Relaxed structures: P-3m1 MgBr2(0001) on R-3m NaHoS2(0001)

2 cells of MgBr2(0001) on 2 of NaHoS2(0001), with [11-20] along [11-20]; the film is strained by +2.9% and +2.9% in the plane and −2.0% along its normal. The learned potential PET-MAD placed the film on the substrate, for up to three pairs of terminations. DFT then relaxed up to 6 Å on each side of the interface, with the rest of the substrate held and the rest of the film rigid, and the same atoms of each slab alone.

The interface (12 Br, 6 Ho, 6 Mg, 6 Na and 12 S atoms), relaxed in r2SCAN+rVV10:
42
Lattice="-1.9662 3.4056 0 -5.8987 -3.4056 0 0 0 50.4" pbc="T T F"
Na -3.961 -0.016 6.974
S -1.977 -1.142 8.331
S -5.894 -1.13 8.388
Ho -3.954 -2.283 9.915
Ho -1.949 1.143 9.856
S -3.913 0.013 11.405
S -0.021 -0.011 11.408
Na -5.899 -1.135 13.186
Na -1.966 -1.135 13.186
S -3.932 -2.27 14.955
S -1.966 1.135 14.955
Ho -3.932 0 16.461
Ho 0 0 16.461
S -5.899 -1.135 17.967
S -1.966 -1.135 17.967
Na -3.932 -2.27 19.736
Na -1.966 1.135 19.736
S -7.853 0.006 21.523
S -3.949 -0.01 21.529
Ho -5.923 -1.151 23.049
Ho -3.915 2.28 23.015
S -1.967 1.134 24.525
S -5.905 1.131 24.556
Na -3.915 0.008 25.907
Br -5.89 -1.141 28.188
Br -3.925 2.265 28.186
Mg -5.906 1.12 29.655
Mg -1.943 1.139 29.661
Br -3.917 -0.002 31.113
Br -1.967 3.395 31.127
Br -5.895 -1.147 34.357
Br -3.929 2.258 34.357
Mg -5.894 1.124 35.815
Mg -1.961 1.124 35.815
Br -3.927 -0.012 37.273
Br -1.961 3.394 37.273
Br -5.898 -1.15 40.486
Br -3.932 2.256 40.486
Mg -5.9 1.123 41.944
Mg -1.967 1.123 41.944
Br -3.931 -0.014 43.408
Br -1.965 3.391 43.408

The strained slab of P-3m1 MgBr2(0001) alone (12 Br and 6 Mg atoms), relaxed in r2SCAN+rVV10:
18
Lattice="-1.9662 3.4056 0 -5.8987 -3.4056 0 0 0 28.8" pbc="T T F"
Br -5.906 -1.159 6.796
Br -3.94 2.246 6.796
Mg -5.907 1.113 8.262
Mg -1.974 1.113 8.262
Br -3.939 -0.024 9.72
Br -1.973 3.381 9.72
Br -5.904 -1.159 12.953
Br -3.937 2.247 12.953
Mg -5.902 1.113 14.411
Mg -1.97 1.113 14.411
Br -3.935 -0.023 15.869
Br -1.969 3.382 15.869
Br -5.906 -1.161 19.082
Br -3.94 2.244 19.082
Mg -5.908 1.111 20.54
Mg -1.975 1.111 20.54
Br -3.94 -0.026 22.004
Br -1.973 3.38 22.004
